Relaxed structures from a DFT study of these cases:
- dimethylbis(methylcyclopentadienyl)hafnium adsorbed on a full inhibitor layer of bis(dimethylamino)dimethylsilane (bound by SiMe2(NMe2)2 + H* → SiC4H12N* + C2H7N; 2.1 per nm²) on amorphous SiO2 with 4.1 OH per nm²
- the reaction O-H* + Hf(MeCp)2Me2 → O-Hf(MeCp)2Me* + CH4 (Hf(MeCp)2Me2 = dimethylbis(methylcyclopentadienyl)hafnium) at a full inhibitor layer of bis(dimethylamino)dimethylsilane (bound by SiMe2(NMe2)2 + H* → SiC4H12N* + C2H7N; 2.1 per nm²) on amorphous SiO2 with 4.1 OH per nm²
- the reaction O-[C4H12NSi]* + Hf(MeCp)2Me2 → O-Hf(MeCp)2Me* + [C4H12NSi]Me (Hf(MeCp)2Me2 = dimethylbis(methylcyclopentadienyl)hafnium) at a full inhibitor layer of bis(dimethylamino)dimethylsilane (bound by SiMe2(NMe2)2 + H* → SiC4H12N* + C2H7N; 2.1 per nm²) on amorphous SiO2 with 4.1 OH per nm²
- dimethylbis(methylcyclopentadienyl)hafnium adsorbed on a full inhibitor layer of bis(dimethylamino)dimethylsilane (bound by SiMe2(NMe2)2 + H* → SiC4H12N* + C2H7N; 2.1 per nm²), less one molecule per cell, on amorphous SiO2 with 4.1 OH per nm²
- the reaction O-H* + Hf(MeCp)2Me2 → O-Hf(MeCp)2Me* + CH4 (Hf(MeCp)2Me2 = dimethylbis(methylcyclopentadienyl)hafnium) at a full inhibitor layer of bis(dimethylamino)dimethylsilane (bound by SiMe2(NMe2)2 + H* → SiC4H12N* + C2H7N; 2.1 per nm²), less one molecule per cell, on amorphous SiO2 with 4.1 OH per nm²
- the reaction O-[C4H12NSi]* + Hf(MeCp)2Me2 → O-Hf(MeCp)2Me* + [C4H12NSi]Me (Hf(MeCp)2Me2 = dimethylbis(methylcyclopentadienyl)hafnium) at a full inhibitor layer of bis(dimethylamino)dimethylsilane (bound by SiMe2(NMe2)2 + H* → SiC4H12N* + C2H7N; 2.1 per nm²), less one molecule per cell, on amorphous SiO2 with 4.1 OH per nm²

They can include metastable forms and reference structures, such as a clean host or a free molecule. Learned potentials proposed many of the starting structures, and made any amorphous part.

A slab (C12H45N3O60Si32), relaxed in r2SCAN+rVV10 with the first 34 atoms held:
152
Lattice="12.0481 0 0 -0.1842 12.0409 0 0 0 27.5" pbc="T T F"
H 6.495 8.504 6
H 1.397 2.37 6.221
H 5.891 4.253 6.189
H 11.44 11.547 6.235
O 0.269 11.591 6.618
O 0.771 2.226 6.933
O 8.161 3.645 7.092
H 10.633 4.226 7.212
Si 6.606 3.958 7.436
Si 6.571 8.685 7.449
Si 0.771 0.764 7.654
O 7.192 10.182 7.743
H 2.94 4.14 7.884
Si 9.444 3.98 8.027
O 5.941 2.668 8.148
O 7.549 7.546 8.092
O 5.076 8.57 8.086
O 2.237 0.405 8.21
O 6.488 5.182 8.481
O 9.145 0.083 8.704
O 11.695 0.874 8.784
O 9.067 5.368 8.81
O 3.884 10.753 8.875
O 9.703 2.679 8.951
Si 7.654 6.183 8.968
Si 7.948 10.878 9
Si 3.326 0.06 9.347
Si 10.2 1.178 9.301
Si 4.285 9.267 9.312
O 8.806 9.659 9.647
O 2.968 8.441 9.835
O 6.863 11.426 10.101
O 5.329 9.28 10.562
O 2.308 11.819 10.685
Si 3.018 4.303 9.336
O 3.019 5.897 9.481
O 4.475 1.163 9.663
Si 5.368 2.514 9.667
O 4.387 3.745 9.991
O 1.808 3.613 10.169
O 7.317 6.459 10.522
Si 2.85 7.029 10.592
O 6.553 2.631 10.789
O 10.336 1.07 10.9
Si 9.195 9.473 11.215
O 1.41 6.809 11.304
O 11.735 3.24 11.547
O 10.678 10.015 11.457
O 4.131 7.042 11.601
Si 1.302 3.323 11.683
O 9.012 7.965 11.743
Si 7.098 11.483 11.706
Si 10.489 2.301 11.937
O 9.07 3.146 11.862
Si 4.968 8.412 11.922
O 7.973 0.85 12.018
Si 7.602 2.411 12.007
Si 7.66 7.091 11.965
Si 2.005 0.304 12.133
O 8.163 10.347 12.108
O 1.985 1.939 12.223
O 0.303 11.861 12.31
O 6.413 7.992 12.506
O 1.644 4.591 12.665
Si 11.446 10.61 12.747
O 5.859 11.352 12.735
Si 1.121 6.141 12.761
O 3.979 9.281 12.852
O 7.929 5.964 13.069
O 0.345 9.392 13.218
O 11.634 6.208 13.3
O 2.721 11.622 13.271
O 10.782 1.775 13.422
O 7.079 2.742 13.502
H 9.327 3.895 13.567
O 1.887 7.165 13.78
O 10.378 11.192 13.837
Si 3.355 10.288 13.959
Si 1.121 8.514 14.337
H 7.92 10.258 14.349
Si 5.942 11.308 14.392
Si 10.309 0.647 14.483
O 9.32 4.242 14.469
Si 8.534 5.66 14.544
H 4.782 6.827 14.616
O 8.746 0.94 14.75
Si 7.403 1.857 14.864
Si 11.242 6.565 14.871
O 2.286 9.485 14.885
O 7.119 10.31 14.882
O 4.543 10.732 14.941
O 6.223 0.758 14.981
O 9.638 6.793 14.951
H 5.838 8.15 15.136
O -0.044 7.957 15.317
C 5.197 7.34 15.489
O 7.38 5.538 15.651
O 11.155 0.765 15.836
O 11.774 5.397 15.81
H 4.368 7.792 16.039
H 1.996 3.539 16.07
H 7.511 3.713 16.076
H 4.646 4.229 16.132
H 1.825 0.699 16.16
O 7.383 2.758 16.185
H 10.082 9.722 16.423
H 0.542 2.64 16.491
Si 6.106 6.143 16.569
H 2.681 11.389 16.63
H 7.499 8.508 16.849
C 1.258 3.377 16.861
H 8.869 10.908 16.921
C 1.819 11.99 16.93
C 5.047 4.695 17.036
H 2.325 6.456 17.027
H 10.096 3.527 17.115
N 0.654 11.132 17.088
C 9.854 10.496 17.159
Si 11.134 11.84 17.181
Si 0.399 4.964 17.259
H 1.785 9.431 17.536
H 5.588 3.92 17.58
H 4.2 5.019 17.645
H 1.776 2.954 17.723
H 9.193 4.944 17.674
C 1.595 6.272 17.82
C 7.597 8.048 17.834
H 2.281 0.471 17.86
C 0.939 9.994 17.944
C 9.936 4.185 17.971
N 6.717 6.903 17.969
H 1.096 7.217 18.033
H 8.652 7.768 17.968
H 0.08 9.323 17.984
H 9.769 10.017 18.137
N 11.181 4.797 18.403
H 11.679 1.792 18.643
H 7.356 8.815 18.581
C 11.062 0.892 18.663
H 10.018 1.208 18.728
H 2.147 5.969 18.713
H 9.494 3.588 18.777
H 1.203 10.282 18.975
C 6.77 6.305 19.286
H 6.093 5.454 19.353
H 10.323 6.483 19.372
H 7.781 5.957 19.542
H 11.298 0.343 19.579
C 11.012 5.645 19.563
H -0.082 6.061 19.886
H 6.47 7.034 20.049
H 10.598 5.069 20.4

A slab (C26H65HfN3O60Si32), relaxed in r2SCAN+rVV10 with the first 34 atoms held:
187
Lattice="12.0481 0 0 -0.1842 12.0409 0 0 0 30" pbc="T T F"
H 6.495 8.504 6
H 1.397 2.37 6.221
H 5.891 4.253 6.189
H 11.44 11.547 6.236
O 0.269 11.591 6.618
O 0.771 2.226 6.933
O 8.161 3.645 7.092
H 10.633 4.226 7.212
Si 6.606 3.958 7.436
Si 6.571 8.685 7.449
Si 0.771 0.764 7.654
O 7.192 10.182 7.744
H 2.94 4.14 7.884
Si 9.444 3.98 8.027
O 5.941 2.668 8.148
O 7.549 7.546 8.092
O 5.076 8.57 8.086
O 2.237 0.405 8.21
O 6.488 5.182 8.481
O 9.145 0.083 8.704
O 11.695 0.874 8.784
O 9.067 5.368 8.81
O 3.884 10.753 8.875
O 9.703 2.679 8.951
Si 7.654 6.183 8.968
Si 7.948 10.878 9.001
Si 3.326 0.06 9.346
Si 10.2 1.178 9.301
Si 4.285 9.267 9.312
O 8.806 9.659 9.647
O 2.968 8.441 9.835
O 6.863 11.426 10.101
O 5.329 9.28 10.562
O 2.308 11.819 10.685
Si 3.004 4.294 9.336
O 2.986 5.889 9.48
O 4.478 1.164 9.665
Si 5.374 2.518 9.686
O 4.379 3.746 9.989
O 1.789 3.593 10.16
O 7.32 6.466 10.516
Si 2.837 7.025 10.591
O 10.3 1.075 10.908
O 6.518 2.636 10.869
Si 9.199 9.486 11.213
O 1.401 6.788 11.318
O 10.674 10.045 11.451
O 11.728 3.208 11.588
O 4.138 7.022 11.58
Si 1.299 3.3 11.681
O 9.024 7.977 11.74
Si 7.08 11.481 11.701
O 9.041 3.123 11.935
Si 4.971 8.395 11.905
Si 10.465 2.282 11.978
Si 7.677 7.093 11.954
Si 2.006 0.3 12.129
O 7.902 0.85 12.102
Si 7.555 2.419 12.121
O 8.165 10.359 12.106
O 2.005 1.932 12.223
O 0.293 11.89 12.313
O 6.423 7.989 12.488
O 1.679 4.561 12.656
Si 11.45 10.627 12.743
O 5.808 11.277 12.669
Si 1.14 6.098 12.776
O 3.954 9.26 12.804
O 7.973 5.955 13.033
O 0.385 9.409 13.147
O 2.729 11.598 13.24
O 11.683 6.085 13.402
O 10.767 1.741 13.462
O 7.087 2.773 13.642
H 9.265 3.87 13.637
O 1.899 7.149 13.769
Si 3.351 10.262 13.92
O 10.383 11.178 13.857
H 7.84 10.148 14.143
Si 1.134 8.517 14.273
Si 5.925 11.277 14.317
H 4.644 7.225 14.41
Si 10.271 0.622 14.527
O 9.297 4.266 14.518
Si 8.531 5.693 14.537
O 8.725 0.975 14.807
O 2.303 9.452 14.849
O 7.156 10.342 14.795
O 6.163 0.727 14.874
Si 11.261 6.58 14.925
O 9.663 6.804 14.944
O 4.543 10.696 14.904
Si 7.343 1.833 15.008
H 5.901 8.369 14.951
H 1.366 1.35 15.215
O -0.062 8.017 15.235
H 4.283 4.819 15.319
C 5.175 7.628 15.274
H 2.982 0.674 15.456
O 7.356 5.766 15.602
O 11.062 0.691 15.917
C 2.026 0.874 15.943
H 4.435 8.143 15.895
O 11.78 5.584 16.074
C 4.774 4.854 16.297
Si 5.95 6.286 16.273
H 10.538 9.771 16.318
H 5.294 3.909 16.442
H 2.607 6.876 16.433
N 1.248 11.672 16.432
O 7.208 2.456 16.475
H 10.759 3.155 16.502
H 8.137 11.717 16.636
H 2.087 3.787 16.682
H 2.225 1.588 16.75
H 3.106 10.795 16.902
H 9.294 4.021 16.961
H 3.985 4.942 17.043
Si 11.689 11.84 17.043
H 4.543 0.957 17.08
H 8.232 7.653 17.074
H 1.484 7.973 17.245
C 10.071 3.355 17.317
C 1.952 6.991 17.3
C 10.874 10.188 17.269
H 5.63 11.004 17.251
Si 0.677 5.642 17.432
C 2.139 10.996 17.368
H 9.611 2.419 17.628
C 1.521 4.004 17.59
H 7.092 8.908 17.579
C 7.701 11.724 17.618
H 0.793 3.207 17.73
H 9.977 6.435 17.735
H 11.566 9.466 17.708
H 1.716 10.038 17.673
H 4.189 2.538 17.78
N 6.409 6.901 17.824
C 7.47 7.903 17.812
H 10.01 10.263 17.932
C 6.39 11.338 17.942
C 4.644 1.566 17.981
H 10.603 3.815 18.146
H 2.583 6.982 18.192
H 2.328 11.594 18.273
Hf 6.82 1.805 18.389
H 2.225 3.971 18.426
H 5.512 4.614 18.582
H 4.927 8.239 18.576
C 11.971 0.734 18.669
H 11.275 1.567 18.746
H 8.161 4.643 18.681
C 10.422 6.574 18.72
C 8.526 0.088 18.817
H 0.928 1.148 18.793
H 4.052 1.093 18.768
N 11.703 5.911 18.792
H 4.595 6.514 18.814
C 5.39 7.26 18.788
H 7.951 7.952 18.796
H 9.543 0.426 18.918
H 10.487 7.655 18.916
C 6.114 4.035 19.254
C 7.521 4.037 19.301
C 6.209 11.464 19.345
H 11.793 0.063 19.514
H 9.728 6.15 19.458
H 4.136 10.942 19.47
H 5.825 7.309 19.794
C 7.427 11.932 19.877
H 10.075 3.211 20.071
H 1.216 5.466 20.127
C 0.259 5.992 20.105
C 4.998 11.071 20.124
C 5.64 3.112 20.213
C 7.939 3.104 20.287
H 4.607 2.871 20.409
H 0.44 7.032 20.421
H 5.168 10.121 20.64
C 9.328 2.882 20.792
H 7.814 0.065 20.922
C 6.759 2.552 20.854
H 11.658 5.528 20.859
H 4.74 11.815 20.882
H 9.52 1.833 21.026
H 6.726 1.831 21.657
H 9.486 3.451 21.713

A slab (C25H61HfN3O60Si32), relaxed in r2SCAN+rVV10 with the first 34 atoms held:
182
Lattice="12.0481 0 0 -0.1842 12.0409 0 0 0 30" pbc="T T F"
H 6.495 8.504 6
H 1.397 2.37 6.221
H 5.891 4.253 6.189
H 11.44 11.547 6.235
O 0.269 11.591 6.618
O 0.771 2.226 6.933
O 8.161 3.645 7.092
H 10.633 4.226 7.212
Si 6.606 3.958 7.436
Si 6.571 8.685 7.449
Si 0.771 0.764 7.654
O 7.192 10.182 7.744
H 2.94 4.14 7.884
Si 9.444 3.98 8.027
O 5.941 2.668 8.148
O 7.549 7.546 8.092
O 5.076 8.57 8.086
O 2.237 0.405 8.21
O 6.488 5.182 8.481
O 9.145 0.083 8.704
O 11.695 0.874 8.784
O 9.067 5.368 8.81
O 3.884 10.753 8.875
O 9.703 2.679 8.951
Si 7.654 6.183 8.968
Si 7.948 10.878 9.001
Si 3.326 0.06 9.346
Si 10.2 1.178 9.301
Si 4.285 9.267 9.312
O 8.806 9.659 9.647
O 2.968 8.441 9.835
O 6.863 11.426 10.101
O 5.329 9.28 10.562
O 2.308 11.819 10.685
Si 3.014 4.297 9.334
O 3.01 5.892 9.478
O 4.479 1.162 9.664
Si 5.378 2.514 9.691
O 4.383 3.742 9.992
O 1.792 3.605 10.151
O 7.307 6.464 10.512
Si 2.836 7.025 10.586
O 10.3 1.078 10.904
O 6.509 2.623 10.891
Si 9.184 9.472 11.216
O 1.388 6.783 11.287
O 10.66 10.031 11.452
O 11.718 3.222 11.556
O 4.121 7.034 11.594
Si 1.288 3.308 11.665
O 9.006 7.962 11.746
Si 7.085 11.484 11.703
O 9.034 3.143 11.915
Si 4.957 8.408 11.912
Si 10.452 2.303 11.953
Si 7.654 7.08 11.956
Si 1.997 0.312 12.121
O 7.934 0.844 12.094
Si 7.569 2.41 12.128
O 8.155 10.349 12.11
O 1.995 1.944 12.212
O 0.28 11.906 12.273
O 6.412 7.993 12.485
O 1.652 4.567 12.648
Si 1.105 6.102 12.743
Si 11.463 10.63 12.715
O 5.813 11.315 12.682
O 3.94 9.292 12.797
O 7.912 5.915 13.024
O 0.422 9.427 13.098
O 11.633 6.106 13.33
O 2.7 11.619 13.255
O 10.744 1.773 13.44
O 7.146 2.721 13.674
O 1.868 7.143 13.742
H 9.299 3.85 13.803
Si 3.326 10.278 13.925
O 10.434 11.18 13.861
H 4.58 6.956 14.193
Si 1.12 8.517 14.24
H 7.856 10.152 14.208
Si 5.922 11.267 14.33
Si 10.34 0.631 14.515
Si 8.457 5.721 14.546
O 9.234 4.3 14.653
Si 11.181 6.612 14.841
O 9.588 6.868 14.844
H 5.665 8.235 14.811
O 2.278 9.45 14.848
O 7.099 10.26 14.796
O 6.22 0.697 14.942
O 8.787 0.887 14.856
O 4.526 10.706 14.903
Si 7.426 1.782 15.037
C 4.975 7.44 15.088
H 1.602 1.63 15.247
O -0.11 8.031 15.166
H 4.319 4.514 15.373
H 3.228 0.965 15.482
O 7.287 5.85 15.614
H 4.135 7.898 15.613
O 11.227 0.786 15.842
C 2.258 1.126 15.96
O 11.664 5.596 15.991
Si 5.801 6.242 16.216
C 4.792 4.692 16.345
H 2.512 6.538 16.275
H 10.672 9.919 16.253
N 1.491 11.889 16.367
O 7.374 2.447 16.489
H 5.417 3.829 16.566
H 2.428 1.799 16.813
H 7.714 8.106 16.855
H 3.341 11.017 16.852
H 6.939 11.206 16.948
Si -0.132 11.957 16.948
H 3.991 4.749 17.083
H 1.763 7.939 17.058
C 1.969 6.874 17.161
C 11.163 10.271 17.161
H 9.458 0.379 17.335
C 2.365 11.189 17.306
H 1.923 3.894 17.429
Si 0.439 5.847 17.407
H 9.644 6.391 17.426
H 6.334 9.091 17.353
H 11.893 9.509 17.439
H 4.765 0.859 17.56
C 6.942 8.216 17.618
H 1.947 10.214 17.564
H 0.261 3.402 17.71
N 6.135 7.01 17.725
H 7.761 4.961 17.94
C 7.301 11.574 17.893
H 4.421 2.523 18.024
C 1.001 4.163 17.951
H 2.642 6.752 18.01
H 10.411 10.313 17.951
C 8.742 0.142 18.104
H 9.848 8.005 18.116
H 2.527 11.758 18.234
C 4.944 1.614 18.33
C 10.029 6.937 18.287
H 10.277 3.779 18.432
Hf 7.145 1.968 18.464
N 11.434 6.666 18.486
H 4.718 10.716 18.534
C 0.034 0.83 18.578
H 11.264 1.545 18.629
H 4.506 8.03 18.633
H 7.437 8.432 18.573
H 0.963 1.385 18.729
C 7.546 4.384 18.824
H 4.508 6.273 18.832
C 5.152 7.149 18.774
H 5.332 4.443 18.938
H 1.2 4.117 19.025
C 6.619 11.509 19.133
H 4.464 1.268 19.25
H 9.433 6.637 19.16
H 11.97 0.13 19.409
C 6.269 4.123 19.352
C 5.336 10.814 19.424
C 8.839 0.476 19.473
C 9.986 3.804 19.483
C 8.506 3.721 19.635
C -0.091 7.272 19.691
H 5.649 7.252 19.748
H 11.838 8.365 19.682
H 0.973 7.055 19.811
H 5.544 9.808 19.797
H 10.372 4.742 19.89
H 9.675 0.95 19.957
H 10.495 2.993 20.004
C 7.636 0.073 20.098
H 4.757 11.336 20.188
C 6.42 3.299 20.493
H 11.439 6.895 20.585
C 7.797 3.078 20.679
H 7.392 0.185 21.145
H 5.619 2.903 21.1
H 8.248 2.491 21.465

A slab (C12H45N3O60Si32), relaxed in r2SCAN+rVV10 with the first 34 atoms held:
152
Lattice="12.0481 0 0 -0.1842 12.0409 0 0 0 27.5" pbc="T T F"
H 6.495 8.504 6
H 1.397 2.37 6.221
H 5.891 4.253 6.189
H 11.44 11.547 6.235
O 0.269 11.591 6.618
O 0.771 2.226 6.933
O 8.161 3.645 7.092
H 10.633 4.226 7.212
Si 6.606 3.958 7.436
Si 6.571 8.685 7.449
Si 0.771 0.764 7.654
O 7.192 10.182 7.743
H 2.94 4.14 7.884
Si 9.444 3.98 8.027
O 5.941 2.668 8.148
O 7.549 7.546 8.092
O 5.076 8.57 8.086
O 2.237 0.405 8.21
O 6.488 5.182 8.481
O 9.145 0.083 8.704
O 11.695 0.874 8.784
O 9.067 5.368 8.81
O 3.884 10.753 8.875
O 9.703 2.679 8.951
Si 7.654 6.183 8.968
Si 7.948 10.878 9
Si 3.326 0.06 9.347
Si 10.2 1.178 9.301
Si 4.285 9.267 9.312
O 8.806 9.659 9.647
O 2.968 8.441 9.835
O 6.863 11.426 10.101
O 5.329 9.28 10.562
O 2.308 11.819 10.685
Si 3.021 4.298 9.334
O 3.029 5.893 9.471
O 4.477 1.161 9.663
Si 5.37 2.512 9.667
O 4.389 3.742 9.994
O 1.81 3.608 10.164
O 7.319 6.458 10.523
Si 2.852 7.025 10.58
O 6.563 2.629 10.78
O 10.337 1.07 10.901
Si 9.19 9.478 11.215
O 1.409 6.797 11.282
O 10.672 10.024 11.453
O 11.745 3.231 11.557
O 4.132 7.041 11.591
Si 1.312 3.317 11.681
O 9.013 7.97 11.743
Si 7.091 11.487 11.707
Si 10.495 2.296 11.946
O 9.078 3.145 11.865
Si 4.97 8.407 11.923
O 7.97 0.851 12.027
Si 7.607 2.415 12.003
Si 7.671 7.084 11.967
Si 2.005 0.301 12.133
O 8.149 10.343 12.108
O 1.996 1.935 12.222
O 0.301 11.864 12.314
O 6.409 7.966 12.519
O 1.666 4.588 12.654
Si 1.136 6.134 12.744
Si 11.429 10.623 12.748
O 5.844 11.359 12.726
O 3.994 9.264 12.878
O 7.975 5.958 13.061
O 0.317 9.401 13.238
O 11.655 6.188 13.292
O 2.722 11.611 13.265
O 10.777 1.776 13.436
O 7.07 2.766 13.487
H 9.335 3.855 13.629
H 4.962 5.561 13.628
O 1.905 7.179 13.743
O 10.346 11.208 13.819
Si 3.359 10.288 13.967
Si 1.126 8.506 14.321
H 7.898 10.265 14.292
Si 5.933 11.335 14.386
Si 10.283 0.653 14.498
H 4.938 4.011 14.461
O 9.292 4.216 14.523
C 4.736 5.076 14.581
Si 8.547 5.659 14.553
O 8.726 0.991 14.765
H 3.666 5.206 14.76
Si 7.373 1.893 14.861
Si 11.285 6.521 14.874
O 2.271 9.497 14.888
O 7.137 10.376 14.873
O 4.539 10.752 14.946
O 6.194 0.792 14.96
O 9.684 6.75 14.977
H 5.886 8.176 15.155
O -0.011 7.924 15.316
O 7.368 5.62 15.638
O 11.873 5.348 15.78
O 11.114 0.713 15.858
Si 5.726 5.848 15.946
C 5.484 7.679 16.04
H 7.519 3.722 16.146
H 4.42 7.92 16.112
O 7.278 2.787 16.186
H 10.498 9.68 16.261
H 1.589 3.162 16.636
H 4.163 3.552 16.649
H 8.992 10.492 16.682
H 5.984 8.129 16.901
H 1.152 10.989 16.861
C 10.021 10.316 17.009
H 0.002 2.639 17.178
H 2.516 6.046 17.196
Si 10.968 11.892 17.292
C 0.824 3.321 17.4
Si 0.265 5.083 17.366
N 5.361 5.089 17.43
C 4.616 3.858 17.591
H 9.022 4.951 17.626
H 1.363 7.307 17.63
H 1.465 0.471 17.734
H 8.503 0.533 17.703
C 0.71 11.583 17.665
H 10.056 3.52 17.801
C 1.634 6.264 17.805
H 5.26 3.037 17.931
H 9.971 9.748 17.942
H 3.811 3.99 18.327
C 9.794 4.479 18.252
H 9.896 7.162 18.276
H 1.246 3.053 18.37
N 10.964 5.328 18.398
N 10.42 0.759 18.544
H 6.564 6.436 18.51
C 8.974 0.851 18.635
H 0.844 11.028 18.596
C 5.974 5.531 18.666
H 8.653 1.882 18.819
H 1.93 6.159 18.852
C 10.613 6.634 18.925
H 11.498 7.26 19.033
H 6.646 4.762 19.074
H 9.339 4.28 19.231
H 8.578 0.225 19.448
H 5.216 5.749 19.43
H 0.121 1.129 19.639
C 11.092 1.264 19.721
H 10.9 2.336 19.863
H 10.149 6.533 19.914
H 10.753 0.744 20.629

A slab (C26H65HfN3O60Si32), relaxed in r2SCAN+rVV10 with the first 34 atoms held:
187
Lattice="12.0481 0 0 -0.1842 12.0409 0 0 0 30" pbc="T T F"
H 6.495 8.504 6
H 1.397 2.37 6.221
H 5.891 4.253 6.189
H 11.44 11.547 6.236
O 0.269 11.591 6.618
O 0.771 2.226 6.933
O 8.161 3.645 7.092
H 10.633 4.226 7.212
Si 6.606 3.958 7.436
Si 6.571 8.685 7.449
Si 0.771 0.764 7.654
O 7.192 10.182 7.744
H 2.94 4.14 7.884
Si 9.444 3.98 8.027
O 5.941 2.668 8.148
O 7.549 7.546 8.092
O 5.076 8.57 8.086
O 2.237 0.405 8.21
O 6.488 5.182 8.481
O 9.145 0.083 8.704
O 11.695 0.874 8.784
O 9.067 5.368 8.81
O 3.884 10.753 8.875
O 9.703 2.679 8.951
Si 7.654 6.183 8.968
Si 7.948 10.878 9.001
Si 3.326 0.06 9.346
Si 10.2 1.178 9.301
Si 4.285 9.267 9.312
O 8.806 9.659 9.647
O 2.968 8.441 9.835
O 6.863 11.426 10.101
O 5.329 9.28 10.562
O 2.308 11.819 10.685
Si 2.996 4.305 9.338
O 2.964 5.897 9.507
O 4.474 1.167 9.668
Si 5.361 2.525 9.657
O 4.368 3.746 9.99
O 1.778 3.606 10.155
O 7.351 6.45 10.536
Si 2.82 7.037 10.615
O 6.598 2.681 10.711
O 10.354 1.094 10.912
Si 9.203 9.507 11.219
O 1.395 6.805 11.377
O 10.673 10.084 11.472
O 4.123 7.044 11.601
O 11.77 3.233 11.654
Si 1.338 3.325 11.692
O 9.042 7.99 11.736
Si 7.105 11.501 11.702
O 9.114 3.146 11.916
Si 4.988 8.397 11.916
O 7.94 0.892 11.995
Si 10.52 2.275 12.013
Si 7.614 2.46 11.951
Si 7.705 7.1 11.971
Si 2.018 0.318 12.121
O 8.166 10.373 12.09
O 2.042 1.948 12.203
O 0.304 11.935 12.328
O 6.425 7.959 12.509
O 1.76 4.587 12.657
O 5.853 11.355 12.714
Si 11.436 10.687 12.762
Si 1.202 6.112 12.853
O 4.037 9.262 12.885
O 8.025 6.006 13.102
O 0.4 9.478 13.154
O 2.767 11.618 13.212
O 6.971 2.872 13.375
O 10.806 1.753 13.516
O 11.81 6.008 13.621
H 9.374 3.886 13.72
O 1.944 7.233 13.788
Si 3.409 10.318 13.937
O 10.399 11.245 13.893
H 4.034 1.569 14.129
H 3.309 3.173 14.138
Si 1.163 8.598 14.273
Si 5.961 11.398 14.358
H 5.056 4.876 14.477
Si 10.184 0.663 14.579
O 8.642 1.167 14.629
O 9.253 4.245 14.61
Si 8.585 5.73 14.598
Si 7.28 2.021 14.747
H 4.126 6.356 14.682
C 3.741 2.395 14.766
H 0.731 2.878 14.784
O 7.264 10.542 14.769
O 6.17 0.862 14.897
O 2.325 9.542 14.861
O 4.576 10.797 14.927
O 9.748 6.785 15.005
Si 11.353 6.64 15.086
H 6.152 8.433 15.093
H 4.641 2.804 15.219
C 4.641 5.556 15.222
H 1.057 11.997 15.158
O -0.028 8.126 15.254
H 1.48 4.166 15.707
O 7.432 5.757 15.718
H 7.574 10.656 15.674
C 1.113 3.143 15.777
H 3.884 5.011 15.79
O 7.074 2.953 16.04
H 7.343 3.882 15.996
C 1.773 0.237 16.068
O 10.633 0.622 16.112
Si 2.505 1.946 16.082
C 5.858 8.149 16.104
H 9.514 9.377 16.062
H 4.818 8.455 16.247
Si 5.949 6.321 16.295
H 2.33 11.513 16.3
H 0.253 3.131 16.439
O 11.864 5.844 16.396
H 2.53 7.308 16.544
H 9.578 3.238 16.805
H 6.462 8.738 16.79
H 1.032 0.234 16.867
H 5.246 1.71 16.97
H 7.286 0.436 17.06
H 9.883 8.042 17.139
C 9.413 9.023 17.09
H -0.074 10.386 17.055
H 1.593 8.614 17.286
H 8.359 8.881 17.318
C 1.96 7.599 17.432
H 7.506 10.793 17.467
N 3.286 2.078 17.649
H 4.893 4.033 17.593
C 4.591 1.454 17.796
C 9.639 2.875 17.82
Si 0.625 6.345 17.774
C 7.652 11.839 17.754
H 4.528 0.353 17.855
N 5.763 5.916 17.945
C 11.353 10.483 17.931
Hf 9.995 0.435 18.021
H 2.185 4.363 18.019
H 9.888 5.805 18.149
C 10.074 9.92 18.071
H 11.818 2.96 18.22
H 7.542 2.386 18.327
H 2.673 7.606 18.26
C 5.328 4.614 18.403
C 8.576 2.422 18.622
C 10.833 2.699 18.56
C 1.501 4.95 18.634
H 5.068 1.799 18.723
H 1.447 2.053 18.672
H 6.689 7.665 18.667
H 7.13 11.935 18.714
C 2.494 1.798 18.828
H 6.162 4.042 18.83
N 11.475 7.015 18.815
C 6.342 6.694 19.021
H 2.544 0.731 19.105
C 10.234 6.303 19.057
C 11.646 11.245 19.091
H 0.821 4.276 19.151
H 4.561 4.714 19.183
C 9.575 10.316 19.341
H 0.515 11.779 19.284
H 2.107 5.432 19.41
H 9.458 7.01 19.372
H 7.194 6.175 19.482
H 2.854 2.376 19.69
H 8.605 10.054 19.739
C 10.513 2.188 19.841
H 10.325 5.536 19.844
H 5.598 6.87 19.81
H 0.786 8.291 19.785
C 9.115 1.98 19.857
C -0.111 7.71 20.004
C 10.545 11.112 19.978
H 11.172 8.411 20.35
H 0.307 1.489 20.742
H 8.552 1.568 20.683
H 0.115 7.021 20.834
C 11.451 2.045 20.995
H 10.46 11.551 20.958
H 11.769 3.035 21.335
H 10.969 1.552 21.839
